Relaxed surfaces of CuNi11B12 (Cm)

Miller indices refer to the conventional cell with roughly a = 11.5 Å, b = 5.9 Å, c = 5.7 Å, beta = 100.5°. A slab's termination, or an adsorbate's site, needn't be the most stable one. Unless it was free, the lattice is the bulk crystal's, which may come from another functional.

A (001) slab (24 B, 2 Cu and 22 Ni atoms), relaxed in r2SCAN with the first 16 atoms held:
48
Lattice="5.9307 0 0 -2.9653 5.7256 0 0 0 24.2553" pbc="T T F"
B -1.472 5.221 10.78
B 1.472 5.221 10.78
Ni -1.488 3.103 11.041
Ni 1.488 3.103 11.041
Ni 2.965 1.019 11.293
Cu 0 1.056 11.256
B 2.965 4.597 11.535
B 0 4.61 11.552
B 1.491 1.802 12.703
B 4.44 1.802 12.703
Ni -1.495 5.393 12.919
Ni 1.495 5.393 12.919
Ni 0 3.287 13.143
Ni 2.965 3.283 13.153
B 2.965 1.153 13.435
B 0 1.171 13.46
B 2.965 0.19 6.917
B 1.456 0.826 7.095
B 4.474 0.826 7.095
Ni -1.382 4.554 7.455
Ni 1.382 4.554 7.455
B 0 0.101 7.591
Ni 0 2.206 7.583
Ni 2.965 2.155 7.592
B -1.49 3.053 8.823
B 1.49 3.053 8.823
Ni 1.458 0.933 9.264
Ni 4.472 0.933 9.264
Ni 2.965 4.494 9.401
Ni 0 4.496 9.51
B 2.965 2.336 9.648
B 0 2.42 9.611
B -1.491 4.081 14.525
B 1.491 4.081 14.525
Ni 1.453 1.966 14.782
Ni 4.478 1.966 14.782
Ni 0 5.513 14.962
Ni 2.965 5.49 14.963
B 0 3.439 15.342
B 2.965 3.346 15.367
Ni -1.5 4.197 16.557
Ni 1.5 4.197 16.557
Ni 2.965 1.854 16.754
Cu 0 1.992 16.852
B 1.503 0.481 17.024
B 4.427 0.481 17.024
B 0 5.544 17.144
B 2.965 5.642 17.118

A (11-1) slab (36 B, 3 Cu and 33 Ni atoms), relaxed in r2SCAN with the first 24 atoms held:
72
Lattice="6.4479 0 0 -2.8037 7.3952 0 0 0 24.9276" pbc="T T F"
B 0.123 1.619 11.113
B 3.47 4.064 11.084
B 0.373 6.536 11.081
Ni 4.56 0.809 11.23
Ni -1.649 5.74 11.228
Ni 1.479 3.294 11.261
Ni 2.002 0.747 11.648
Ni -1.078 3.221 11.659
Ni 2.268 5.703 11.661
B 3.369 2.429 11.805
B 0.238 4.919 11.791
B 3.642 7.392 11.852
B 2.148 2.303 13.071
B -1.002 4.821 13.071
B 2.388 7.294 13.096
Ni 3.44 4.039 13.227
Ni 0.111 1.584 13.273
Ni 0.381 6.483 13.252
Ni 4.013 1.513 13.667
Cu 0.937 3.958 13.655
Ni -2.169 6.445 13.659
B 1.998 0.714 13.821
B -1.135 3.201 13.811
B 2.286 5.695 13.846
B 2.544 0.105 7.148
B -0.536 2.57 7.142
B 2.833 5.034 7.156
Ni 3.874 1.696 7.308
Ni 0.811 4.16 7.33
Ni -2.274 6.621 7.331
B 5.778 0.892 7.558
Ni 1.324 1.657 7.638
B 2.714 3.354 7.615
Ni 4.697 4.112 7.616
B -0.361 5.816 7.595
Ni 1.625 6.594 7.625
B 4.538 0.821 8.989
B 1.493 3.283 9.013
B -1.552 5.683 8.981
Ni 2.512 0.036 9.252
Ni -0.545 2.48 9.269
Ni 2.821 4.968 9.277
Cu 3.647 7.368 9.646
Ni 3.359 2.463 9.668
Ni 0.282 4.928 9.681
B 1.365 1.707 9.825
B 4.716 4.123 9.799
B 1.587 6.609 9.788
B 0.741 0.658 15.108
B 4.105 3.123 15.106
B 1.045 5.612 15.137
Ni 2.088 2.327 15.206
Ni -0.962 4.79 15.215
Ni 2.397 7.283 15.281
Ni -0.444 2.311 15.644
Ni 2.929 4.757 15.632
Ni -0.152 7.225 15.639
B 3.946 1.523 15.879
B 0.9 4.005 15.931
B -2.182 6.435 15.892
Ni 0.737 0.663 17.264
B 2.753 1.412 17.261
Ni 4.15 3.117 17.266
B -0.323 3.919 17.294
Ni 1.063 5.605 17.303
B 3.068 6.326 17.284
Ni 1.597 3.076 17.571
Ni -1.491 5.558 17.578
Cu 4.688 0.609 17.731
B -0.38 2.264 17.766
B 2.925 4.664 17.758
B -0.202 7.147 17.755

A (100) slab (24 B, 2 Cu and 22 Ni atoms), relaxed in r2SCAN with the first 16 atoms held:
48
Lattice="5.7269 0 0 0 5.9307 0 0 0 24.2516" pbc="T T F"
B 5.588 0 10.8
B 5.607 2.965 10.81
Ni 3.474 0 11.101
Ni 3.475 2.965 11.108
Ni 1.365 1.47 11.334
Ni 1.365 4.461 11.334
B 4.958 1.493 11.55
B 4.958 4.438 11.55
B 2.169 0 12.715
B 2.141 2.965 12.702
Cu 5.707 0 12.999
Ni 0.01 2.965 12.956
Ni 3.655 1.487 13.211
Ni 3.655 4.444 13.211
B 1.538 1.491 13.472
B 1.538 4.44 13.472
B 1.217 0 7.103
B 1.124 2.965 7.134
B 0.554 1.46 7.221
B 0.554 4.47 7.221
Cu 4.778 2.965 7.403
Ni 4.907 0 7.499
Ni 2.561 1.508 7.695
Ni 2.561 4.423 7.695
B 3.395 0 8.866
B 3.34 2.965 8.93
Ni 1.262 0 9.285
Ni 1.26 2.965 9.296
Ni 4.798 1.506 9.473
Ni 4.798 4.425 9.473
B 2.681 1.471 9.727
B 2.681 4.46 9.727
B 4.345 0 14.649
B 4.415 2.965 14.592
Ni 2.287 2.965 14.746
Ni 2.239 0 14.847
Ni 0.098 1.476 14.988
Ni 0.098 4.455 14.988
B 3.702 1.502 15.427
B 3.702 4.429 15.427
B 0.934 0 16.672
Ni 4.571 0 16.667
Ni 4.569 2.965 16.662
Ni 2.197 1.586 16.793
Ni 2.197 4.345 16.793
B 0.2 1.455 17.16
B 0.2 4.476 17.16
B 0.82 2.965 17.328
